Relaxed structures: F-43m ZnS(110) on P-43m Cu3VS4(110)

2 cells of ZnS(110) on 1 of Cu3VS4(110), with [001] along [001]; the film is strained by −0.5% and −0.5% in the plane and +0.5% along its normal. The learned potential PET-MAD placed the film on the substrate, for up to three pairs of terminations. DFT then relaxed up to 6 Å on each side of the interface, with the rest of the substrate held and the rest of the film rigid, and the same atoms of each slab alone.

The interface (18 Cu, 44 S, 6 V and 20 Zn atoms), relaxed in r2SCAN+rVV10:
88
Lattice="5.3421 0 0 0 7.5549 0 0 0 56" pbc="T T F"
S 3.956 0.12 7.095
Cu 2.902 1.986 7.457
Cu 0 0.023 8.906
S 1.426 5.793 8.867
V 2.669 7.538 8.901
S 1.362 1.861 8.989
S 3.94 7.523 10.707
Cu 2.695 1.869 10.833
Cu 2.628 5.657 10.795
S 3.943 3.78 10.911
S 1.397 1.975 12.71
Cu 0 3.777 12.71
V 2.671 3.777 12.71
S 1.397 5.58 12.71
S 3.945 3.777 14.512
Cu 2.671 1.889 14.599
Cu 2.671 5.666 14.599
S 3.945 0 14.685
Cu 0 0 16.487
V 2.671 0 16.487
S 1.397 1.802 16.487
S 1.397 5.753 16.487
S 3.945 0 18.289
Cu 2.671 1.889 18.376
Cu 2.671 5.666 18.376
S 3.945 3.777 18.463
S 1.397 1.975 20.265
Cu 0 3.777 20.265
V 2.671 3.777 20.265
S 1.397 5.58 20.265
S 3.945 3.777 22.067
S 3.945 0 22.24
Cu 2.671 1.889 22.154
Cu 2.671 5.666 22.154
V 2.671 0 24.043
S 1.393 1.798 24.035
S 1.402 5.75 24.048
Cu 0 7.549 24.042
S 3.945 0.007 25.842
Cu 2.655 1.899 25.925
Cu 2.695 5.657 25.93
S 3.962 3.77 26.024
S 1.44 2.002 27.83
Cu 0.011 3.768 27.828
V 2.684 3.756 27.822
S 1.395 5.572 27.809
S 3.929 3.803 29.657
Cu 2.297 5.306 29.828
S 1.262 1.9 31.46
S 1.138 5.683 31.64
Zn 5.233 3.7 31.679
Zn 0.103 0.106 32.026
Zn 2.413 1.926 33.444
S 3.776 0.013 33.547
S 3.825 3.764 33.517
Zn 2.485 5.632 33.524
Zn 5.133 0.003 35.45
S 1.145 1.884 35.418
Zn 5.136 3.765 35.437
S 1.136 5.662 35.429
Zn 2.456 1.883 37.338
S 3.8 3.772 37.338
Zn 2.456 5.661 37.338
S 3.8 7.55 37.338
S 1.129 1.883 39.246
Zn 5.127 3.772 39.246
S 1.129 5.661 39.246
Zn 5.127 7.55 39.246
Zn 2.456 1.883 41.154
S 3.8 3.772 41.154
Zn 2.456 5.661 41.154
S 3.8 7.55 41.154
S 1.129 1.883 43.061
Zn 5.127 3.772 43.062
S 1.129 5.661 43.061
Zn 5.127 7.55 43.062
Zn 2.465 1.89 44.94
Zn 2.465 5.668 44.94
S 3.817 0.001 44.989
S 3.817 3.779 44.989
S 1.125 1.895 46.85
S 1.125 5.672 46.85
Zn 5.117 0.006 46.958
Zn 5.117 3.783 46.958
Zn 2.833 1.897 48.34
Zn 2.833 5.674 48.34
S 3.893 0.007 48.91
S 3.893 3.785 48.91

The strained slab of F-43m ZnS(110) alone (20 S and 20 Zn atoms), relaxed in r2SCAN+rVV10:
40
Lattice="5.3421 0 0 0 7.5549 0 0 0 30.72" pbc="T T F"
S 1.224 1.884 6.649
S 1.222 5.662 6.649
Zn 0.165 3.773 7.218
Zn 0.164 7.551 7.218
Zn 2.449 1.881 8.602
Zn 2.448 5.659 8.602
S 3.798 3.771 8.712
S 3.799 7.547 8.712
S 1.15 1.877 10.573
Zn 5.14 3.766 10.619
S 1.149 5.655 10.573
Zn 5.14 7.544 10.619
Zn 2.455 1.87 12.499
S 3.8 3.759 12.499
Zn 2.455 5.648 12.499
S 3.8 7.537 12.499
S 1.129 1.87 14.407
Zn 5.126 3.759 14.407
S 1.129 5.648 14.407
Zn 5.126 7.537 14.407
Zn 2.455 1.87 16.315
S 3.8 3.759 16.315
Zn 2.455 5.648 16.315
S 3.8 7.537 16.315
S 1.129 1.87 18.223
Zn 5.126 3.759 18.223
S 1.129 5.648 18.223
Zn 5.126 7.537 18.223
Zn 2.465 1.877 20.101
S 3.817 3.766 20.15
Zn 2.465 5.655 20.101
S 3.817 7.543 20.15
S 1.125 1.882 22.011
S 1.125 5.659 22.011
Zn 5.117 3.771 22.119
Zn 5.117 7.548 22.119
Zn 2.832 1.884 23.501
Zn 2.832 5.662 23.501
S 3.893 3.772 24.071
S 3.893 7.549 24.071
